Relaxed structures: I-42d SiO2(101) on Fd-3m C(111)

2 cells of SiO2(101) on 8 of C(111), with [010] along [10-1]; the film is strained by +3.0% and −0.7% in the plane and +0.0% along its normal. The learned potential PET-MAD placed the film on the substrate, for up to three pairs of terminations. DFT then relaxed up to 6 Å on each side of the interface, with the rest of the substrate held and the rest of the film rigid, and the same atoms of each slab alone.

The interface (112 C, 8 H, 40 O and 20 Si atoms), relaxed in r2SCAN+rVV10:
180
Lattice="5.0329 0 0 0 8.7173 0 0 0 50.4" pbc="T T F"
H 1.26 0.726 7.313
H 3.776 0.726 7.313
H 0.002 2.905 7.313
H 2.518 2.905 7.313
H 1.26 5.085 7.313
H 3.776 5.085 7.313
H 0.002 7.264 7.313
H 2.518 7.264 7.313
C 1.259 0.726 8.413
C 3.775 0.726 8.413
C 0 2.905 8.413
C 2.517 2.905 8.413
C 1.259 5.085 8.413
C 3.775 5.085 8.413
C 0 7.264 8.413
C 2.517 7.264 8.413
C 0.001 1.452 8.897
C 2.517 1.452 8.897
C 1.259 3.631 8.897
C 3.775 3.631 8.897
C 0.001 5.811 8.897
C 2.517 5.811 8.897
C 1.259 7.99 8.897
C 3.775 7.99 8.897
C 0 1.452 10.439
C 2.517 1.452 10.439
C 1.258 3.632 10.439
C 3.775 3.632 10.439
C 0 5.811 10.439
C 2.517 5.811 10.439
C 1.258 7.99 10.439
C 3.775 7.99 10.439
C 0 0 10.952
C 2.517 0 10.952
C 1.259 2.179 10.952
C 3.775 2.179 10.952
C 0 4.358 10.952
C 2.517 4.358 10.952
C 1.259 6.537 10.952
C 3.775 6.537 10.952
C 0 0 12.489
C 2.517 0 12.489
C 1.258 2.179 12.489
C 3.775 2.179 12.489
C 0 4.359 12.489
C 2.517 4.359 12.489
C 1.258 6.538 12.489
C 3.775 6.538 12.489
C 1.258 0.726 13.003
C 3.775 0.726 13.003
C 0 2.906 13.003
C 2.517 2.906 13.003
C 1.258 5.085 13.003
C 3.775 5.085 13.003
C 0 7.264 13.003
C 2.517 7.264 13.003
C 1.258 0.726 14.544
C 3.775 0.726 14.544
C 0 2.906 14.544
C 2.517 2.906 14.544
C 1.258 5.085 14.544
C 3.775 5.085 14.544
C 0 7.264 14.544
C 2.517 7.264 14.544
C 0 1.453 15.057
C 2.517 1.453 15.057
C 1.258 3.632 15.057
C 3.775 3.632 15.057
C 0 5.811 15.057
C 2.517 5.811 15.057
C 1.258 7.991 15.057
C 3.775 7.991 15.057
C 0 1.453 16.599
C 2.517 1.453 16.599
C 1.258 3.632 16.599
C 3.775 3.632 16.599
C 0 5.811 16.599
C 2.517 5.811 16.599
C 1.258 7.991 16.599
C 3.775 7.991 16.599
C 0 0 17.112
C 2.517 0 17.112
C 1.258 2.179 17.112
C 3.775 2.179 17.112
C 0 4.359 17.112
C 2.517 4.359 17.112
C 1.258 6.538 17.112
C 3.775 6.538 17.112
C 5.027 4.359 18.646
C 1.252 6.54 18.647
C 0.002 0 18.663
C 1.263 2.18 18.665
C 3.779 2.183 18.665
C 2.517 4.352 18.651
C 3.766 6.537 18.653
C 2.514 8.716 18.666
C 1.254 5.084 19.128
C 1.265 0.732 19.18
C 3.778 0.728 19.163
C 0.013 2.914 19.173
C 2.518 2.898 19.182
C 3.767 5.089 19.163
C 2.507 7.254 19.167
C 5.019 7.263 19.163
C 1.249 5.084 20.616
C 3.785 0.728 20.681
C 3.755 5.072 20.737
C 1.282 0.723 20.804
C 0.018 2.933 20.767
C 2.542 2.915 20.79
C 2.486 7.246 20.764
C 5.022 7.266 20.752
C 3.788 3.638 21.139
C 1.244 7.986 21.11
C 0.016 1.475 21.239
C 1.285 3.673 21.25
C 2.48 5.774 21.243
C 5.021 5.803 21.202
C 3.746 7.984 21.229
C 2.56 1.448 21.303
O 0.126 5.716 22.607
O 3.62 8.059 22.646
O 4.947 1.541 22.658
Si 1.565 4.9 22.746
Si 3.444 0.944 22.977
O 1.722 4.771 24.345
O 3.243 1.084 24.558
O 4.627 3.961 25.85
Si 1.084 4.612 25.827
Si 3.821 0.397 25.918
O 0.28 8.481 25.903
O 2.831 7.908 26.3
O 2.06 3.545 26.54
O 1.048 6.031 26.624
Si 1.328 7.619 26.801
Si 3.601 3.222 26.871
O 3.819 1.622 26.966
O 3.851 3.759 28.356
O 1.334 8.117 28.356
Si 3.349 3.663 29.885
Si 0.832 8.022 29.885
O 2.094 2.647 29.982
O 4.61 7.005 29.982
O 0.314 0.746 30.387
O 2.831 5.104 30.387
O 4.61 3.204 30.79
O 2.094 7.563 30.79
Si 0.832 2.188 30.886
Si 3.349 6.546 30.886
O 1.334 2.098 32.416
O 3.851 6.456 32.416
Si 0.832 2.002 33.945
Si 3.349 6.361 33.945
O 4.61 0.986 34.041
O 2.094 5.344 34.041
O 0.314 3.443 34.447
O 2.831 7.802 34.447
O 2.094 1.543 34.849
O 4.61 5.902 34.849
Si 3.349 0.527 34.945
Si 0.832 4.886 34.945
O 3.851 0.437 36.475
O 1.334 4.795 36.475
Si 3.133 0.673 37.889
O 2.651 2.187 38.036
O 4.4 4.147 38.03
Si 0.731 4.999 37.96
O 1.853 8.46 38.128
O 0.214 6.522 38.266
Si 3.182 3.494 38.838
O 1.915 4.494 38.974
Si 0.642 7.87 39.026
O 4.353 0.347 39.062
O 3.884 2.886 40.183
O 0.927 7.596 40.559
Si 3.931 1.337 40.671
O 2.44 0.88 40.851
O 0.034 0.987 41.685
Si 1.362 8.69 41.772
O 1.881 8.196 43.107

The slab of Fd-3m C(111) alone (112 C and 8 H atoms), relaxed in r2SCAN+rVV10:
120
Lattice="5.0329 0 0 0 8.7173 0 0 0 28" pbc="T T F"
H 1.26 0.726 7.018
H 3.776 0.726 7.018
H 0.002 2.905 7.018
H 2.518 2.905 7.018
H 1.26 5.085 7.018
H 3.776 5.085 7.018
H 0.002 7.264 7.018
H 2.518 7.264 7.018
C 1.259 0.726 8.118
C 3.775 0.726 8.118
C 0 2.905 8.118
C 2.517 2.905 8.118
C 1.259 5.085 8.118
C 3.775 5.085 8.118
C 0 7.264 8.118
C 2.517 7.264 8.118
C 0.001 1.452 8.602
C 2.517 1.452 8.602
C 1.259 3.631 8.602
C 3.775 3.631 8.602
C 0.001 5.811 8.602
C 2.517 5.811 8.602
C 1.259 7.99 8.602
C 3.775 7.99 8.602
C 0 1.452 10.144
C 2.517 1.452 10.144
C 1.258 3.632 10.144
C 3.775 3.632 10.144
C 0 5.811 10.144
C 2.517 5.811 10.144
C 1.258 7.99 10.144
C 3.775 7.99 10.144
C 0 0 10.657
C 2.517 0 10.657
C 1.259 2.179 10.657
C 3.775 2.179 10.657
C 0 4.358 10.657
C 2.517 4.358 10.657
C 1.259 6.537 10.657
C 3.775 6.537 10.657
C 0 0 12.194
C 2.517 0 12.194
C 1.258 2.179 12.194
C 3.775 2.179 12.194
C 0 4.359 12.194
C 2.517 4.359 12.194
C 1.258 6.538 12.194
C 3.775 6.538 12.194
C 1.258 0.726 12.708
C 3.775 0.726 12.708
C 0 2.906 12.708
C 2.517 2.906 12.708
C 1.258 5.085 12.708
C 3.775 5.085 12.708
C 0 7.264 12.708
C 2.517 7.264 12.708
C 1.258 0.726 14.249
C 3.775 0.726 14.249
C 0 2.906 14.249
C 2.517 2.906 14.249
C 1.258 5.085 14.249
C 3.775 5.085 14.249
C 0 7.264 14.249
C 2.517 7.264 14.249
C 0 1.453 14.763
C 2.517 1.453 14.763
C 1.258 3.632 14.763
C 3.775 3.632 14.763
C 0 5.811 14.763
C 2.517 5.811 14.763
C 1.258 7.991 14.763
C 3.775 7.991 14.763
C 0 1.453 16.304
C 2.517 1.453 16.304
C 1.258 3.632 16.304
C 3.775 3.632 16.304
C 0 5.811 16.304
C 2.517 5.811 16.304
C 1.258 7.991 16.304
C 3.775 7.991 16.304
C 0 0 16.817
C 2.517 0 16.817
C 1.258 2.179 16.817
C 3.775 2.179 16.817
C 0 4.359 16.817
C 2.517 4.359 16.817
C 1.258 6.538 16.817
C 3.775 6.538 16.817
C 1.26 2.177 18.374
C 3.776 2.177 18.375
C 2.515 4.356 18.375
C 5.032 4.355 18.374
C 1.256 6.535 18.374
C 3.772 6.535 18.376
C 0.001 8.714 18.375
C 2.516 8.716 18.375
C 1.258 0.725 18.858
C 3.776 0.724 18.858
C 0.002 2.902 18.858
C 2.517 2.902 18.858
C 1.256 5.082 18.859
C 3.774 5.081 18.858
C 2.514 7.262 18.858
C 5.031 7.261 18.858
C 1.259 0.716 20.547
C 3.773 0.716 20.545
C 2.516 2.898 20.545
C 5.031 2.894 20.547
C 1.258 5.075 20.547
C 3.772 5.075 20.544
C 2.517 7.257 20.545
C 5.032 7.253 20.546
C 2.516 1.444 20.811
C 5.032 1.44 20.812
C 1.255 3.621 20.812
C 3.774 3.623 20.812
C 2.515 5.803 20.81
C 5.031 5.799 20.811
C 1.256 7.979 20.812
C 3.775 7.98 20.812

The strained slab of I-42d SiO2(101) alone (40 O and 20 Si atoms), relaxed in r2SCAN+rVV10:
60
Lattice="5.0329 0 0 0 8.7173 0 0 0 34.56" pbc="T T F"
O 4.085 0.358 6.573
Si 3.732 8.492 7.914
O 2.176 7.981 8.281
O 4.603 7.114 8.482
Si 1.075 7.097 8.922
O 4.021 0.736 9.3
O 1.61 5.667 9.448
O 0.826 8.073 10.684
Si 4.414 0.348 10.765
Si 1.651 4.797 10.808
O 2.738 3.606 10.897
O 0.213 4.16 11.066
O 3.374 8.085 11.536
O 4.546 1.693 11.672
Si 4.097 3.267 11.716
Si 1.91 7.538 11.87
O 1.936 5.933 11.954
O 3.885 3.75 13.249
O 1.368 8.108 13.249
Si 3.382 3.654 14.778
Si 0.866 8.013 14.778
O 2.127 2.638 14.874
O 4.644 6.997 14.874
O 0.348 0.737 15.28
O 2.865 5.095 15.28
O 4.644 3.195 15.682
O 2.127 7.554 15.682
Si 0.866 2.179 15.778
Si 3.382 6.538 15.778
O 1.368 2.089 17.308
O 3.885 6.447 17.308
Si 0.866 1.993 18.837
Si 3.382 6.352 18.837
O 4.644 0.977 18.934
O 2.127 5.335 18.934
O 0.348 3.434 19.34
O 2.865 7.793 19.34
O 2.127 1.534 19.742
O 4.644 5.893 19.742
Si 3.382 0.518 19.838
Si 0.866 4.877 19.838
O 3.885 0.428 21.368
O 1.368 4.787 21.368
Si 3.167 0.664 22.782
O 2.685 2.178 22.929
O 4.434 4.138 22.923
Si 0.765 4.99 22.853
O 1.887 8.452 23.021
O 0.248 6.513 23.159
Si 3.216 3.486 23.73
O 1.949 4.485 23.866
Si 0.676 7.861 23.919
O 4.387 0.339 23.954
O 3.918 2.877 25.076
O 0.961 7.587 25.451
Si 3.965 1.328 25.564
O 2.474 0.872 25.743
O 0.067 0.978 26.578
Si 1.396 8.681 26.664
O 1.914 8.187 28

The interface (112 C, 8 H, 40 O and 20 Si atoms), relaxed in r2SCAN+rVV10:
180
Lattice="5.0329 0 0 0 8.7173 0 0 0 50.4" pbc="T T F"
H 1.26 0.726 7.6
H 3.776 0.726 7.6
H 0.002 2.905 7.6
H 2.518 2.905 7.6
H 1.26 5.085 7.6
H 3.776 5.085 7.6
H 0.002 7.264 7.6
H 2.518 7.264 7.6
C 1.259 0.726 8.7
C 3.775 0.726 8.7
C 0 2.905 8.7
C 2.517 2.905 8.7
C 1.259 5.085 8.7
C 3.775 5.085 8.7
C 0 7.264 8.7
C 2.517 7.264 8.7
C 0.001 1.452 9.184
C 2.517 1.452 9.184
C 1.259 3.631 9.184
C 3.775 3.631 9.184
C 0.001 5.811 9.184
C 2.517 5.811 9.184
C 1.259 7.99 9.184
C 3.775 7.99 9.184
C 0 1.452 10.726
C 2.517 1.452 10.726
C 1.258 3.632 10.726
C 3.775 3.632 10.726
C 0 5.811 10.726
C 2.517 5.811 10.726
C 1.258 7.99 10.726
C 3.775 7.99 10.726
C 0 0 11.238
C 2.517 0 11.238
C 1.259 2.179 11.238
C 3.775 2.179 11.238
C 0 4.358 11.238
C 2.517 4.358 11.238
C 1.259 6.537 11.238
C 3.775 6.537 11.238
C 0 0 12.776
C 2.517 0 12.776
C 1.258 2.179 12.776
C 3.775 2.179 12.776
C 0 4.359 12.776
C 2.517 4.359 12.776
C 1.258 6.538 12.776
C 3.775 6.538 12.776
C 1.258 0.726 13.289
C 3.775 0.726 13.289
C 0 2.906 13.289
C 2.517 2.906 13.289
C 1.258 5.085 13.289
C 3.775 5.085 13.289
C 0 7.264 13.289
C 2.517 7.264 13.289
C 1.258 0.726 14.83
C 3.775 0.726 14.83
C 0 2.906 14.83
C 2.517 2.906 14.83
C 1.258 5.085 14.83
C 3.775 5.085 14.83
C 0 7.264 14.83
C 2.517 7.264 14.83
C 0 1.453 15.344
C 2.517 1.453 15.344
C 1.258 3.632 15.344
C 3.775 3.632 15.344
C 0 5.811 15.344
C 2.517 5.811 15.344
C 1.258 7.991 15.344
C 3.775 7.991 15.344
C 0 1.453 16.885
C 2.517 1.453 16.885
C 1.258 3.632 16.885
C 3.775 3.632 16.885
C 0 5.811 16.885
C 2.517 5.811 16.885
C 1.258 7.991 16.885
C 3.775 7.991 16.885
C 0 0 17.399
C 2.517 0 17.399
C 1.258 2.179 17.399
C 3.775 2.179 17.399
C 0 4.359 17.399
C 2.517 4.359 17.399
C 1.258 6.538 17.399
C 3.775 6.538 17.399
C 2.509 0 18.936
C 1.26 6.539 18.936
C 3.778 6.534 18.943
C 5.031 8.716 18.946
C 1.254 2.181 18.965
C 3.773 2.18 18.967
C 0 4.355 18.964
C 2.52 4.357 18.956
C 1.253 0.722 19.445
C 3.764 0.716 19.432
C 1.265 5.09 19.421
C 0.007 7.264 19.434
C 2.514 7.266 19.415
C 2.519 2.909 19.46
C 5.026 2.908 19.477
C 3.776 5.078 19.454
C 1.257 0.742 21.034
C 2.531 7.261 20.973
C 5.032 7.256 21.034
C 0.003 2.902 21.136
C 2.507 2.905 21.093
C 3.776 5.092 21.102
C 3.785 0.734 21.18
C 1.254 5.089 21.156
C 2.517 5.817 21.338
C 3.781 7.993 21.329
C 2.522 1.453 21.358
C 1.256 3.64 21.405
C 5.031 5.812 21.418
C 0.006 1.451 21.469
C 1.282 7.99 21.497
C 3.76 3.636 21.651
O 1.46 7.928 22.857
Si 3.604 3.614 23.596
O 2.501 2.494 24.045
O 4.197 7.392 24.117
O 3.086 5.03 24.214
Si 0.665 7.962 24.246
O 5.029 3.282 24.295
O 0.571 0.753 24.765
Si 1.116 2.261 24.857
Si 3.17 6.462 24.958
O 1.677 7.076 25.162
O 1.385 2.468 26.439
O 3.834 6.434 26.436
Si 0.864 2.236 27.947
Si 3.364 6.555 27.973
O 4.643 1.206 28.059
O 2.113 5.552 28.093
O 0.337 3.66 28.468
O 2.853 8.018 28.468
O 2.116 1.76 28.87
O 4.632 6.119 28.87
Si 3.371 0.743 28.967
Si 0.854 5.102 28.967
O 3.873 0.653 30.496
O 1.357 5.012 30.496
Si 3.371 0.558 32.026
Si 0.854 4.916 32.026
O 4.632 3.9 32.122
O 2.116 8.258 32.122
O 2.853 1.999 32.528
O 0.337 6.357 32.528
O 4.632 0.099 32.93
O 2.116 4.457 32.93
Si 3.371 3.441 33.026
Si 0.854 7.8 33.026
O 3.873 3.351 34.556
O 1.357 7.71 34.556
Si 3.371 3.256 36.085
Si 0.854 7.614 36.085
O 2.116 2.239 36.181
O 4.632 6.598 36.181
O 0.337 0.338 36.587
O 2.853 4.697 36.587
O 4.632 2.797 36.989
O 2.116 7.155 36.989
Si 0.854 1.78 37.086
Si 3.371 6.139 37.086
O 1.341 1.777 38.625
O 3.855 6.035 38.637
O 4.557 0.752 40.223
Si 0.852 1.624 40.16
Si 3.365 6.23 40.156
O 2.23 5.056 40.447
O 2.786 7.626 40.544
O 0.323 3.175 40.62
Si 0.74 4.663 40.699
O 4.686 5.745 41.034
O 2.105 1.319 41.086
Si 3.381 0.289 41.324
O 3.903 0.041 42.745

The strained slab of I-42d SiO2(101) alone (40 O and 20 Si atoms), relaxed in r2SCAN+rVV10:
60
Lattice="5.0329 0 0 0 8.7173 0 0 0 33.6" pbc="T T F"
O 2.497 0.034 6.881
Si 1.483 0.663 8.044
O 1.382 2.29 8.018
O 3.672 6.521 8.022
Si 3.522 8.142 8.044
O 5.011 0.065 8.051
O 0.161 4.514 9.05
O 2.495 0.03 9.22
Si 1.346 3.42 9.197
O 2.683 4.311 9.211
Si 3.854 5.41 9.205
O 1.255 2.479 10.514
O 3.879 6.359 10.527
Si 0.843 2.241 12.051
Si 3.363 6.565 12.05
O 4.636 1.208 12.157
O 2.095 5.573 12.162
O 0.329 3.671 12.557
O 2.845 8.03 12.557
O 2.108 1.772 12.959
O 4.625 6.13 12.959
Si 3.363 0.755 13.056
Si 0.847 5.114 13.056
O 3.865 0.665 14.585
O 1.349 5.023 14.585
Si 3.363 0.569 16.115
Si 0.847 4.928 16.115
O 4.624 3.912 16.211
O 2.108 8.27 16.211
O 2.845 2.01 16.617
O 0.329 6.369 16.617
O 4.625 0.111 17.019
O 2.108 4.469 17.019
Si 3.363 3.453 17.115
Si 0.847 7.811 17.115
O 3.865 3.363 18.645
O 1.349 7.721 18.645
Si 3.363 3.267 20.174
Si 0.847 7.626 20.174
O 2.108 2.251 20.27
O 4.624 6.609 20.27
O 0.329 0.35 20.676
O 2.845 4.708 20.676
O 4.625 2.808 21.078
O 2.108 7.167 21.078
Si 0.847 1.792 21.175
Si 3.363 6.151 21.175
O 1.333 1.789 22.714
O 3.848 6.047 22.726
Si 0.844 1.635 24.249
Si 3.358 6.242 24.245
O 4.55 0.763 24.312
O 2.223 5.068 24.536
O 2.778 7.637 24.633
O 0.315 3.187 24.709
Si 0.733 4.675 24.788
O 4.678 5.757 25.123
O 2.098 1.33 25.175
Si 3.373 0.301 25.413
O 3.896 0.052 26.834
